Relaxed surfaces of Sr2Ni9Sb (Cmmm)

Miller indices refer to the conventional cell with roughly a = 5.1 Å, b = 8.9 Å, c = 8.0 Å. A slab's termination, or an adsorbate's site, needn't be the most stable one. Unless it was free, the lattice is the bulk crystal's, which may come from another functional.

A (010) slab (27 Ni, 3 Sb and 6 Sr atoms, net moment 12.4 μB), relaxed in r2SCAN with the first 12 atoms held:
36
Lattice="5.0692 0 0 0 7.9633 0 0 0 27.1908" pbc="T T F"
Ni 0 0 12.156
Sr 2.535 1.851 12.156
Sb 0 3.982 12.156
Sr 2.535 6.113 12.156
Ni 0 1.929 13.732
Ni 0 6.034 13.732
Ni 1.267 0 14.383
Ni 3.802 0 14.383
Ni 1.267 3.982 14.383
Ni 3.802 3.982 14.383
Ni 2.535 1.929 15.035
Ni 2.535 6.034 15.035
Sr 0 1.883 7.593
Sr 0 6.08 7.593
Sb 2.535 3.982 7.671
Ni 2.535 0 7.98
Ni 2.535 1.926 9.258
Ni 2.535 6.037 9.258
Ni 1.261 3.982 9.916
Ni 3.808 3.982 9.916
Ni 1.234 0 9.978
Ni 3.835 0 9.978
Ni 0 1.952 10.529
Ni 0 6.011 10.529
Sr 0 1.859 16.6
Sb 2.535 3.982 16.61
Sr 0 6.104 16.6
Ni 2.535 0 16.675
Ni 2.535 1.954 18.576
Ni 2.535 6.009 18.576
Ni 1.236 0 18.782
Ni 3.833 0 18.782
Ni 1.21 3.982 18.767
Ni 3.859 3.982 18.767
Ni 0 1.98 19.367
Ni 0 5.983 19.367

A (110) slab (27 Ni, 3 Sb and 6 Sr atoms, net moment 12.1 μB), relaxed in r2SCAN with the first 12 atoms held:
36
Lattice="5.1261 0 0 0 7.9633 0 0 0 27.1948" pbc="T T F"
Ni 5.123 1.929 12.106
Ni 5.123 6.034 12.106
Ni 1.366 0 12.886
Ni 3.93 0 12.886
Sb 1.366 3.982 12.886
Ni 3.93 3.982 12.886
Ni 2.736 1.929 13.665
Ni 2.736 6.034 13.665
Ni 2.676 0 15.089
Sr 0.113 1.851 15.089
Ni 2.676 3.982 15.089
Sr 0.113 6.113 15.089
Ni 2.496 1.887 7.943
Ni 2.496 6.076 7.943
Sb 3.961 3.982 8.129
Ni 1.309 0 8.61
Ni 3.869 0 8.597
Ni 1.424 3.982 8.562
Ni 0.107 1.954 8.964
Ni 0.107 6.009 8.964
Ni 0.065 3.982 10.58
Ni 0.066 0 10.67
Sr 2.641 1.903 10.701
Sr 2.641 6.06 10.701
Ni 2.608 1.933 16.577
Ni 2.608 6.03 16.577
Ni 1.482 0 17.32
Ni 3.941 0 17.309
Ni 1.44 3.982 17.314
Sb 3.956 3.982 17.282
Ni 0.278 1.948 18.049
Ni 0.278 6.015 18.049
Ni 0.152 0 19.28
Ni 0.239 3.982 19.375
Sr 2.759 1.94 19.692
Sr 2.759 6.024 19.692

A (001) slab (18 Ni, 2 Sb and 4 Sr atoms, net moment 7.1 μB), relaxed in r2SCAN with the first 12 atoms held:
24
Lattice="5.0692 0 0 2.5346 4.4557 0 0 0 29.2739" pbc="T T F"
Ni 2.535 0 11.682
Ni 1.267 2.228 11.682
Ni 3.802 2.228 11.682
Sr 0 0 13.532
Ni 2.535 1.576 13.611
Ni 5.069 2.879 13.611
Sb 2.535 0 15.663
Ni 1.267 2.228 15.663
Ni 3.802 2.228 15.663
Ni 2.535 1.576 17.716
Ni 5.069 2.879 17.716
Sr 0 0 17.794
Sb 2.535 0 7.507
Ni 1.267 2.228 7.886
Ni 3.802 2.228 7.886
Sr 0 0 9.751
Ni 2.535 1.461 9.776
Ni 5.069 2.995 9.776
Ni 2.535 0 19.603
Ni 1.267 2.228 19.652
Ni 3.802 2.228 19.652
Ni 2.535 1.444 21.447
Ni 5.069 3.012 21.447
Sr 0 0 21.891

A (101) slab (45 Ni, 5 Sb and 10 Sr atoms, net moment 20.7 μB), relaxed in r2SCAN with the first 14 atoms held:
60
Lattice="8.9113 0 0 0 9.4399 0 0 0 26.0907" pbc="T T F"
Sb 0 0.724 11.976
Ni 4.456 5.444 11.976
Ni 2.228 1.405 13.045
Ni 6.683 1.405 13.045
Ni 2.879 3.817 13.012
Ni 6.032 3.817 13.012
Sr 0 3.883 12.97
Ni 2.228 6.125 13.045
Ni 6.683 6.125 13.045
Ni 1.576 8.432 13.079
Sr 4.456 8.366 13.121
Ni 7.335 8.432 13.079
Sb 4.456 2.085 14.114
Ni 0 6.805 14.114
Sb 0 7.379 7.599
Sr 0 1.218 8.243
Sr 4.456 5.575 8.485
Ni 2.086 3.478 8.914
Ni 6.825 3.478 8.914
Ni 1.388 5.747 8.939
Ni 7.523 5.747 8.939
Ni 2.082 8.138 8.865
Ni 6.829 8.138 8.865
Ni 2.76 1.224 9.013
Ni 6.151 1.224 9.013
Sb 4.456 8.785 9.551
Ni 0 4.052 9.903
Ni 1.548 2.366 10.822
Ni 7.364 2.366 10.822
Ni 2.974 6.999 10.833
Ni 5.938 6.999 10.833
Sr 4.456 2.537 10.858
Ni 2.243 4.757 10.938
Ni 6.668 4.757 10.938
Ni 2.244 9.404 10.938
Ni 6.667 9.404 10.938
Sr 0 7.046 11.033
Sr 4.456 5.216 15.082
Sr 0 0.283 15.17
Ni 2.23 2.834 15.156
Ni 6.681 2.834 15.156
Ni 1.494 5.254 15.211
Ni 7.417 5.254 15.211
Ni 2.222 7.507 15.176
Ni 6.689 7.507 15.176
Ni 2.937 0.46 15.316
Ni 5.974 0.46 15.316
Ni 4.456 8.225 16.303
Sb 0 3.471 16.46
Ni 1.648 1.643 17.14
Ni 7.263 1.643 17.14
Ni 3.024 6.481 17.146
Ni 5.888 6.481 17.146
Ni 2.309 4.187 17.167
Ni 6.603 4.187 17.167
Ni 2.186 8.758 17.209
Ni 6.725 8.758 17.209
Sr 0 6.6 17.689
Sr 4.456 1.695 17.784
Ni 0 0.194 18.01

A (010) slab (54 Ni, 6 Sb and 12 Sr atoms, net moment 26.2 μB), relaxed in r2SCAN:
72
Lattice="5.0692 0 0 0 15.9266 0 0 0 28.767" pbc="T T F"
Sr 0 9.783 7.613
Sb 2.535 12.115 7.702
Sr 0 14.48 7.739
Ni 2.535 7.841 8.067
Ni 2.535 1.917 9.198
Ni 2.535 9.918 9.213
Ni 2.535 5.93 9.34
Ni 2.535 14.066 9.41
Ni 0 1.955 9.468
Ni 1.305 3.902 9.905
Ni 3.764 3.902 9.905
Ni 1.259 11.947 9.912
Ni 3.81 11.947 9.912
Ni 1.241 7.958 9.97
Ni 3.828 7.958 9.97
Ni 1.249 0.048 10.051
Ni 3.82 0.048 10.051
Ni 0 5.935 10.16
Ni 0 9.898 10.517
Ni 0 13.999 10.546
Sr 2.535 1.869 12.068
Sb 0 3.993 12.129
Sr 2.535 6.107 12.126
Ni 0 7.956 12.137
Sr 2.535 9.817 12.158
Sb 0 11.927 12.152
Sr 2.535 14.017 12.218
Ni 0 15.85 12.215
Ni 0 1.925 13.713
Ni 0 6.02 13.713
Ni 0 9.875 13.756
Ni 0 13.967 13.771
Ni 1.277 3.96 14.351
Ni 3.792 3.96 14.351
Ni 1.265 7.954 14.385
Ni 3.804 7.954 14.385
Ni 1.257 11.923 14.416
Ni 3.812 11.923 14.416
Ni 1.27 15.917 14.382
Ni 3.799 15.917 14.382
Ni 2.535 1.911 15.01
Ni 2.535 6.004 14.996
Ni 2.535 9.888 15.054
Ni 2.535 13.983 15.054
Sr 0 6.053 16.549
Sr 0 1.854 16.609
Sb 2.535 3.963 16.615
Ni 2.535 7.887 16.552
Sb 2.535 11.956 16.638
Sr 0 14.07 16.641
Ni 2.535 15.92 16.63
Sr 0 9.832 16.699
Ni 2.535 1.935 18.25
Ni 2.535 6.036 18.221
Ni 2.535 13.898 18.607
Ni 1.286 8.011 18.716
Ni 3.783 8.011 18.716
Ni 1.293 15.921 18.797
Ni 3.776 15.921 18.797
Ni 1.276 3.984 18.855
Ni 3.793 3.984 18.855
Ni 1.23 11.866 18.862
Ni 3.84 11.866 18.862
Ni 2.535 9.918 19.299
Ni 0 6.102 19.357
Ni 0 13.894 19.427
Ni 0 1.955 19.554
Ni 0 9.881 19.569
Ni 0 15.804 20.7
Sr 2.535 6.517 21.028
Sb 0 4.152 21.065
Sr 2.535 1.819 21.154
